Relaxed surfaces of Pd3Sn (Pm-3m)

Miller indices refer to the conventional cell with roughly a = 3.9 Å. A slab's termination, or an adsorbate's site, needn't be the most stable one. Unless it was free, the lattice is the bulk crystal's, which may come from another functional.

A (111) slab (21 Pd and 7 Sn atoms), relaxed in LDA:
28
Lattice="5.5696 0 0 2.7848 4.8234 0 0 0 27.9226" pbc="T T F"
Sn 5.57 3.216 7.145
Pd 1.389 0.802 7.189
Pd 4.181 0.802 7.189
Pd 2.785 3.219 7.189
Sn 2.785 1.608 9.41
Pd 5.57 1.608 9.426
Pd 4.177 4.019 9.426
Pd 6.962 4.019 9.426
Sn 0 0 11.701
Pd 2.785 0.001 11.686
Pd 1.393 2.411 11.686
Pd 4.176 2.411 11.686
Pd 1.392 0.804 13.961
Pd 4.177 0.804 13.961
Pd 2.785 3.216 13.961
Sn 5.57 3.216 13.961
Sn 2.785 1.608 16.222
Pd 5.57 1.607 16.237
Pd 4.176 4.02 16.237
Pd 6.963 4.02 16.237
Sn 0 0 18.513
Pd 2.785 0 18.497
Pd 1.392 2.412 18.497
Pd 4.177 2.412 18.497
Pd 1.396 0.806 20.733
Pd 4.174 0.806 20.733
Pd 2.785 3.212 20.733
Sn 5.57 3.216 20.778

A (221) slab (48 Pd and 16 Sn atoms), relaxed in LDA:
64
Lattice="5.5696 0 0 0 16.7087 0 0 0 24.7821" pbc="T T F"
Pd 1.388 1.257 7.315
Pd 4.182 1.257 7.315
Sn 2.785 15.71 7.841
Sn 0 7.313 7.9
Pd 2.785 7.369 7.885
Pd 0 15.726 7.905
Pd 1.387 5.085 8.507
Pd 4.183 5.085 8.507
Pd 1.394 13.465 8.526
Pd 4.176 13.465 8.526
Sn 2.785 2.806 9.013
Pd 0 2.797 9.094
Sn 0 11.195 9.08
Pd 2.785 11.175 9.158
Pd 1.376 8.862 9.666
Pd 4.193 8.862 9.666
Pd 1.391 0.459 9.835
Pd 4.179 0.459 9.835
Sn 2.785 6.509 10.418
Pd 0 6.494 10.462
Sn 0 14.853 10.469
Pd 2.785 14.857 10.467
Pd 1.397 4.172 11.082
Pd 4.173 4.172 11.082
Pd 1.39 12.561 11.118
Pd 4.18 12.561 11.118
Sn 0 1.887 11.713
Pd 2.785 1.862 11.733
Pd 0 10.208 11.666
Sn 2.785 10.207 11.679
Pd 1.396 7.9 12.35
Pd 4.174 7.9 12.35
Pd 1.396 16.234 12.432
Pd 4.174 16.234 12.432
Pd 2.785 5.564 13.049
Sn 0 5.539 13.069
Pd 0 13.927 13.116
Sn 2.785 13.928 13.103
Pd 1.397 3.254 13.701
Pd 4.173 3.254 13.701
Pd 1.39 11.573 13.664
Pd 4.18 11.573 13.664
Pd 0 0.932 14.32
Sn 0 9.282 14.313
Pd 2.785 9.278 14.315
Sn 2.785 0.917 14.364
Pd 1.391 6.967 14.947
Pd 4.179 6.967 14.947
Pd 1.376 15.272 15.116
Pd 4.193 15.272 15.116
Pd 2.785 12.959 15.624
Pd 0 4.629 15.689
Sn 0 12.94 15.702
Sn 2.785 4.62 15.769
Pd 1.387 2.341 16.275
Pd 4.183 2.341 16.275
Pd 1.394 10.67 16.256
Pd 4.176 10.67 16.256
Sn 0 0.113 16.882
Pd 2.785 0.057 16.897
Pd 0 8.409 16.877
Sn 2.785 8.424 16.941
Pd 1.388 6.169 17.467
Pd 4.182 6.169 17.467

A (211) slab (42 Pd and 14 Sn atoms), relaxed in LDA:
56
Lattice="5.5696 0 0 0 13.6426 0 0 0 25.5346" pbc="T T F"
Pd 1.379 0.12 7.378
Pd 4.19 0.12 7.378
Sn 0 2.329 7.961
Pd 2.785 2.371 8.004
Sn 0 9.237 8.036
Pd 2.785 9.068 8.114
Pd 1.4 11.378 8.739
Pd 4.169 11.378 8.739
Pd 1.375 4.559 8.791
Pd 4.195 4.559 8.791
Pd 0 6.916 9.418
Sn 2.785 6.755 9.459
Sn 2.785 13.63 9.611
Pd 0 13.574 9.662
Pd 1.387 2.248 10.362
Pd 4.182 2.248 10.362
Pd 1.391 9.112 10.393
Pd 4.178 9.112 10.393
Pd 2.785 4.524 11.143
Sn 0 4.559 11.126
Sn 0 11.356 11.177
Pd 2.785 11.37 11.205
Pd 1.389 6.815 11.888
Pd 4.181 6.815 11.888
Pd 1.393 13.632 12.018
Pd 4.177 13.632 12.018
Pd 0 2.274 12.767
Sn 2.785 2.274 12.767
Pd 0 9.095 12.767
Sn 2.785 9.095 12.767
Pd 1.393 4.558 13.516
Pd 4.177 4.558 13.516
Pd 1.389 11.375 13.646
Pd 4.181 11.375 13.646
Pd 2.785 6.82 14.33
Pd 2.785 0.024 14.392
Sn 0 6.834 14.357
Sn 0 13.632 14.408
Pd 1.391 9.078 15.142
Pd 4.178 9.078 15.142
Pd 1.387 2.3 15.172
Pd 4.182 2.3 15.172
Pd 0 4.616 15.872
Sn 2.785 4.56 15.923
Pd 0 11.274 16.116
Sn 2.785 11.435 16.075
Pd 1.375 13.631 16.744
Pd 4.195 13.631 16.744
Pd 1.4 6.812 16.796
Pd 4.169 6.812 16.796
Pd 2.785 9.122 17.421
Pd 2.785 2.177 17.53
Sn 0 8.954 17.499
Sn 0 2.218 17.573
Pd 1.379 4.428 18.156
Pd 4.19 4.428 18.156

A (110) slab (36 Pd and 12 Sn atoms), relaxed in LDA:
48
Lattice="5.5696 0 0 0 7.8765 0 0 0 30.9887" pbc="T T F"
Pd 0 0 7.26
Sn 2.785 0 7.315
Pd 1.399 1.938 8.583
Pd 4.171 1.938 8.583
Pd 1.399 5.939 8.583
Pd 4.171 5.939 8.583
Sn 0 3.938 9.802
Pd 2.785 3.938 9.836
Sn 0 0 9.961
Pd 2.785 0 10.041
Pd 1.392 2.007 11.321
Pd 4.178 2.007 11.321
Pd 1.392 5.87 11.321
Pd 4.178 5.87 11.321
Pd 0 0 12.689
Pd 0 3.938 12.707
Sn 2.785 3.938 12.686
Sn 2.785 0 12.76
Pd 1.391 1.972 14.101
Pd 4.179 1.972 14.101
Pd 1.391 5.905 14.101
Pd 4.179 5.905 14.101
Sn 0 0 15.487
Pd 2.785 0 15.517
Sn 0 3.938 15.502
Pd 2.785 3.938 15.472
Pd 1.391 1.966 16.888
Pd 4.179 1.966 16.888
Pd 1.391 5.91 16.888
Pd 4.179 5.91 16.888
Sn 2.785 3.938 18.229
Pd 0 0 18.282
Sn 2.785 0 18.303
Pd 0 3.938 18.3
Pd 1.392 1.932 19.667
Pd 4.178 1.932 19.667
Pd 1.392 5.945 19.667
Pd 4.178 5.945 19.667
Pd 2.785 3.938 20.948
Sn 0 3.938 21.028
Sn 0 0 21.187
Pd 2.785 0 21.153
Pd 1.399 2 22.406
Pd 4.171 2 22.406
Pd 1.399 5.876 22.406
Pd 4.171 5.876 22.406
Pd 0 3.938 23.729
Sn 2.785 3.938 23.674
